Relaxed structures from a DFT study of the aqueous cleavage of the Si-Si bond of SiH2(OH)-Si(SiH3)3 (a cluster model of silicon) by HF; 3 further explicit waters

They can include metastable forms and fragments. Learned potentials proposed many of the starting structures.

The reactants' complex (1 F, 19 H, 4 O and 5 Si atoms, singlet), relaxed in B3LYP-D4 in a continuum of water:
29
pbc="F F F"
O 0.369 -1.258 1.885
Si 1.083 0.243 1.924
Si 0.646 1.51 -0.005
Si -1.609 2.148 -0.099
Si 1.975 3.442 0.074
Si 1.184 0.29 -1.935
F -0.773 -3.616 -1.523
O -2.337 -1.529 1.547
O 1.294 -3.066 0.169
O -2.437 -1.947 -1.071
H 0.726 -1.927 1.23
H 0.525 0.927 3.117
H 2.555 0.105 2.094
H -1.806 3.204 -1.127
H -2.471 0.99 -0.452
H -2.054 2.685 1.215
H 1.708 4.301 -1.11
H 1.683 4.232 1.3
H 3.419 3.085 0.081
H 1.222 1.187 -3.12
H 0.17 -0.767 -2.18
H 2.516 -0.356 -1.792
H -2.197 -1.115 -1.511
H -2.763 -0.702 1.82
H -1.375 -1.4 1.734
H 2.057 -2.759 -0.344
H 0.601 -3.272 -0.496
H -1.487 -2.89 -1.337
H -2.425 -1.745 -0.088

The products' complex (1 F, 19 H, 4 O and 5 Si atoms, singlet), relaxed in B3LYP-D4 in a continuum of water:
29
pbc="F F F"
O -0.816 -0.007 1.656
Si -1.338 1.468 2.093
Si 0.219 1.352 -1.52
Si -0.04 -0.966 -1.811
Si 0.321 2.397 -3.618
Si 2.186 1.799 -0.324
F -1.7 1.468 3.681
O 1.382 -1.585 2.211
O -0.165 -3.751 1.493
O -2.298 -2.093 1.167
H 2.086 -1.389 1.575
H -0.233 2.427 1.935
H -2.587 1.851 1.408
H 0.631 -1.73 -0.732
H -1.48 -1.335 -1.835
H 0.566 -1.369 -3.109
H 0.447 3.873 -3.478
H 1.501 1.894 -4.37
H -0.901 2.105 -4.416
H 2.215 1.06 0.964
H 3.357 1.372 -1.135
H 2.318 3.253 -0.04
H -1.449 -0.765 1.441
H -0.235 -4.346 2.255
H 0.683 -0.917 2.024
H 0.469 -3.044 1.773
H -2.598 -2.138 0.245
H -1.589 -2.784 1.249
H -0.951 1.901 -0.782

An intermediate (1 F, 19 H, 4 O and 5 Si atoms, singlet), relaxed in B3LYP-D4 in a continuum of water:
29
pbc="F F F"
O -0.869 1.425 -1.878
Si -1.837 0.265 -1.025
Si -1.075 -0.688 1.001
Si -2.584 -0.229 2.734
Si -0.636 -2.988 0.95
Si 0.937 0.355 1.603
F -0.891 -0.977 -1.947
O 2.969 2.755 -0.842
O 1.737 -1.295 -2.051
O 1.591 1.232 -2.435
H -1.087 2.335 -1.624
H -2.571 1.407 -0.284
H -3.07 -0.284 -1.664
H -2.18 -0.89 4.006
H -2.669 1.234 2.996
H -3.955 -0.704 2.399
H 0.505 -3.291 0.044
H -0.291 -3.525 2.296
H -1.818 -3.75 0.458
H 1.299 0.098 3.024
H 2.063 -0.13 0.759
H 0.85 1.832 1.425
H 1.79 0.239 -2.265
H 2.465 2.979 -0.042
H 3.772 2.319 -0.513
H 0.754 -1.334 -1.955
H 2.088 -1.529 -1.177
H 0.582 1.342 -2.21
H 2.131 1.797 -1.784

An intermediate (1 F, 19 H, 4 O and 5 Si atoms, singlet), relaxed in B3LYP-D4 in a continuum of water:
29
pbc="F F F"
O 2.32 -0.065 1.323
Si 1.956 1.309 2.124
Si -1.372 -0.103 -1.133
Si -3.329 0.424 -2.315
Si -0.386 2.026 -1.164
Si -2.281 -0.082 1.034
F 2.509 1.184 3.651
O 1.018 -2.429 1.505
O 2.914 -0.626 -1.305
O 0.941 -2.242 -1.137
H 1.823 -0.911 1.479
H 2.709 2.407 1.499
H 0.507 1.535 2.254
H -3.056 0.715 -3.756
H -4.304 -0.71 -2.313
H -4.1 1.606 -1.814
H -1.181 3.15 -0.576
H -0.055 2.464 -2.556
H 0.921 2.059 -0.439
H -3.424 -1.041 1.152
H -1.294 -0.531 2.065
H -2.808 1.224 1.54
H 0.101 -1.61 -1.262
H 1.489 -3.16 1.938
H 0.952 -2.443 -0.15
H 2.708 0.114 -1.899
H 2.817 -0.264 -0.392
H 1.756 -1.619 -1.288
H 0.147 -2.383 1.935

An intermediate (1 F, 19 H, 4 O and 5 Si atoms, singlet), relaxed in B3LYP-D4 in a continuum of water:
29
pbc="F F F"
O 1.251 -1.338 -0.657
Si 0.999 -1.57 1.441
Si -0.358 0.353 1.535
Si -1.724 0.206 3.436
Si 1.005 2.238 1.831
Si -1.733 0.753 -0.319
F 0.912 -1.907 3.118
O 0.421 0.143 -3.971
O -0.621 -2.04 -2.54
O 2.138 0.844 -1.945
H 1.617 -0.498 -1.047
H 2.466 -1.385 1.409
H 0.412 -2.853 0.996
H -2.704 1.327 3.472
H -0.92 0.266 4.686
H -2.494 -1.067 3.442
H 1.908 2.053 2.999
H 0.186 3.458 2.068
H 1.85 2.483 0.631
H -2.735 1.799 0.022
H -2.473 -0.474 -0.719
H -0.956 1.228 -1.492
H -0.283 0.789 -4.135
H -0.027 -0.612 -3.528
H 0.531 -1.631 -1.267
H -0.474 -2.908 -2.95
H -1.56 -2.032 -2.29
H 1.524 0.713 -2.71
H 1.842 1.662 -1.516
